Relaxed structures: Cmcm CsCuO(110) on P63/mmc InGaO3(0001)

2 cells of CsCuO(110) on 6 of InGaO3(0001), with [1-10] along [01-10]; the film is strained by +1.4% and −2.9% in the plane and +1.8% along its normal. The learned potential PET-MAD placed the film on the substrate, for up to three pairs of terminations. DFT then relaxed up to 6 Å on each side of the interface, with the rest of the substrate held and the rest of the film rigid, and the same atoms of each slab alone.

The interface (20 Cs, 20 Cu, 18 Ga, 18 In and 74 O atoms), relaxed in r2SCAN+rVV10:
150
Lattice="-4.9823 -2.8765 0 4.9823 -8.6296 0 0 0 57.6" pbc="T T F"
O 1.264 -8.862 6.801
O -0.396 -5.986 6.801
O -2.057 -3.109 6.801
Ga 0.373 -7.459 7.502
Ga -1.288 -4.582 7.502
Ga -2.949 -1.706 7.502
O 0.043 -7.645 9.283
O -1.617 -4.769 9.283
O -3.278 -1.892 9.283
O 3.28 -7.694 9.366
O 1.619 -4.818 9.366
O -0.042 -1.941 9.366
In 3.279 -5.777 10.321
In 1.618 -2.9 10.321
In -0.042 -0.024 10.321
In 1.691 -8.611 10.478
In 0.03 -5.734 10.478
In -1.631 -2.858 10.478
O 0.01 -9.581 11.408
O -1.651 -6.705 11.408
O -3.312 -3.828 11.408
O 3.31 -9.593 11.485
O 1.65 -6.716 11.485
O -0.011 -3.84 11.485
Ga 0 -9.588 13.402
O 1.661 -8.629 13.402
Ga -1.661 -6.712 13.402
Ga 1.661 -6.712 13.402
O 0 -5.753 13.402
O 3.321 -5.753 13.402
Ga -3.322 -3.835 13.402
Ga 0 -3.835 13.402
O -1.661 -2.876 13.402
O 1.661 -2.876 13.402
Ga -1.661 -0.959 13.402
O 0 0 13.402
O 0 -9.588 15.357
O -1.661 -6.712 15.357
O 1.661 -6.712 15.357
O -3.322 -3.835 15.357
O 0 -3.835 15.357
O -1.661 -0.959 15.357
In 1.661 -8.629 16.409
In 0 -5.753 16.409
In 3.321 -5.753 16.409
In -1.661 -2.876 16.409
In 1.661 -2.876 16.409
In 0 0 16.409
O 0 -7.671 17.46
O 3.322 -7.671 17.46
O -1.661 -4.794 17.46
O 1.661 -4.794 17.46
O -3.321 -1.918 17.46
O 0 -1.918 17.46
O 1.661 -8.629 19.416
Ga 0 -7.671 19.416
Ga 3.322 -7.671 19.416
O 0 -5.753 19.416
O 3.321 -5.753 19.416
Ga -1.661 -4.794 19.416
Ga 1.661 -4.794 19.416
O -1.661 -2.876 19.416
O 1.661 -2.876 19.416
Ga -3.321 -1.918 19.416
Ga 0 -1.918 19.416
O 0 0 19.416
O 3.321 -7.652 21.292
O -3.348 -1.956 21.349
O 0.038 -7.596 21.395
O -1.716 -4.829 21.448
O 1.646 -4.772 21.4
O 0.049 -1.961 21.367
In -1.663 -8.589 22.23
In -0.04 -0.034 22.308
In 1.676 -8.679 22.362
In 0.017 -5.727 22.518
In -1.644 -2.878 22.469
In 1.636 -2.855 22.608
O -0.114 -9.575 23.432
O 3.3 -9.584 23.363
O 1.955 -6.904 23.536
O -0.01 -3.87 23.507
O -1.606 -6.749 23.643
O -3.422 -3.683 23.612
Ga 3.573 -7.179 24.703
Ga -3.965 -3.745 25.433
Ga -2.053 -6.91 25.51
O 4.383 -8.54 25.631
O -3.251 -5.49 25.63
O 2.937 -5.865 25.796
Cs 1.426 -8.542 26.375
Cs -0.654 -3.909 26.448
O -3.415 -2.932 27.083
O -1.076 -6.784 27.175
Cu -0.104 -10.911 27.858
Cu -1.376 -8.588 27.92
Cu -2.553 -6.425 28.233
Cu -3.797 -4.369 28.186
O 3.436 -7.345 28.742
O 0.872 -3.065 29.026
Cs 0.703 -6.12 29.713
Cs -1.881 -1.701 29.724
Cs -0.767 -9.76 31.648
Cs -3.258 -5.445 31.648
O 1.573 -5.57 32.576
O -0.918 -1.255 32.576
Cu 2.506 -9.356 33.326
Cu 1.263 -7.197 33.327
Cu 0.015 -5.041 33.326
Cu -1.229 -2.883 33.327
O 0.949 -8.825 34.079
O -1.542 -4.51 34.079
Cs -1.704 -7.508 35.013
Cs -4.195 -3.193 35.013
Cs 1.792 -8.282 36.919
Cs -0.699 -3.967 36.919
O -0.85 -6.969 37.847
O -3.342 -2.655 37.847
Cu 0.083 -10.755 38.597
Cu -1.161 -8.597 38.597
Cu -2.408 -6.44 38.597
Cu -3.652 -4.282 38.597
O 3.508 -7.347 39.349
O 1.017 -3.032 39.349
Cs 0.856 -6.031 40.284
Cs -1.636 -1.716 40.284
Cs -0.631 -9.681 42.19
Cs -3.122 -5.367 42.19
O 1.709 -5.492 43.118
O -0.782 -1.177 43.118
Cu 2.642 -9.277 43.868
Cu 1.399 -7.119 43.868
Cu 0.151 -4.962 43.868
Cu -1.093 -2.804 43.868
O 1.085 -8.746 44.62
O -1.406 -4.431 44.62
Cs -1.568 -7.429 45.554
Cs -4.059 -3.115 45.554
Cs 1.915 -8.236 47.441
Cs -0.577 -3.922 47.441
O -0.688 -6.877 48.48
O -3.179 -2.562 48.48
Cu 0.179 -10.687 49.13
Cu -1.064 -8.535 49.132
Cu -2.312 -6.373 49.13
Cu -3.556 -4.22 49.132
O 3.547 -7.31 49.781
O 1.056 -2.995 49.781
Cs 0.957 -5.95 50.773
Cs -1.534 -1.635 50.773

The strained slab of Cmcm CsCuO(110) alone (20 Cs, 20 Cu and 20 O atoms), relaxed in r2SCAN+rVV10:
60
Lattice="-4.9823 -2.8765 0 4.9823 -8.6296 0 0 0 38.4" pbc="T T F"
Cs 1.687 -8.358 7.078
Cs -0.804 -4.039 7.082
O -0.925 -6.982 8.025
O -3.417 -2.667 8.025
Cu -0.05 -10.796 8.673
Cu -1.299 -8.632 8.674
Cu -2.54 -6.481 8.674
Cu -3.789 -4.316 8.676
O 3.313 -7.412 9.329
O 0.824 -3.096 9.331
Cs 0.693 -6.059 10.369
Cs -1.801 -1.741 10.369
Cs -0.78 -9.82 12.256
Cs -3.271 -5.505 12.256
O 1.559 -5.631 13.184
O -0.932 -1.316 13.184
Cu 2.493 -9.416 13.934
Cu 1.249 -7.258 13.935
Cu 0.001 -5.101 13.934
Cu -1.242 -2.943 13.935
O 0.936 -8.885 14.687
O -1.555 -4.57 14.687
Cs -1.717 -7.568 15.621
Cs -4.208 -3.254 15.621
Cs 1.779 -8.343 17.527
Cs -0.712 -4.028 17.527
O -0.864 -7.03 18.455
O -3.355 -2.715 18.455
Cu 0.069 -10.815 19.205
Cu -1.174 -8.657 19.206
Cu -2.422 -6.5 19.205
Cu -3.665 -4.342 19.206
O 3.495 -7.407 19.957
O 1.004 -3.093 19.957
Cs 0.842 -6.091 20.892
Cs -1.649 -1.776 20.892
Cs -0.644 -9.742 22.798
Cs -3.135 -5.427 22.798
O 1.695 -5.552 23.726
O -0.796 -1.237 23.726
Cu 2.629 -9.338 24.476
Cu 1.385 -7.179 24.476
Cu 0.137 -5.023 24.476
Cu -1.106 -2.865 24.476
O 1.072 -8.806 25.228
O -1.419 -4.492 25.228
Cs -1.581 -7.49 26.163
Cs -4.072 -3.175 26.163
Cs 1.901 -8.297 28.049
Cs -0.59 -3.982 28.049
O -0.701 -6.938 29.088
O -3.192 -2.623 29.088
Cu 0.166 -10.748 29.738
Cu -1.078 -8.595 29.74
Cu -2.325 -6.433 29.738
Cu -3.569 -4.281 29.74
O 3.534 -7.37 30.389
O 1.043 -3.056 30.389
Cs 0.944 -6.01 31.381
Cs -1.548 -1.696 31.381
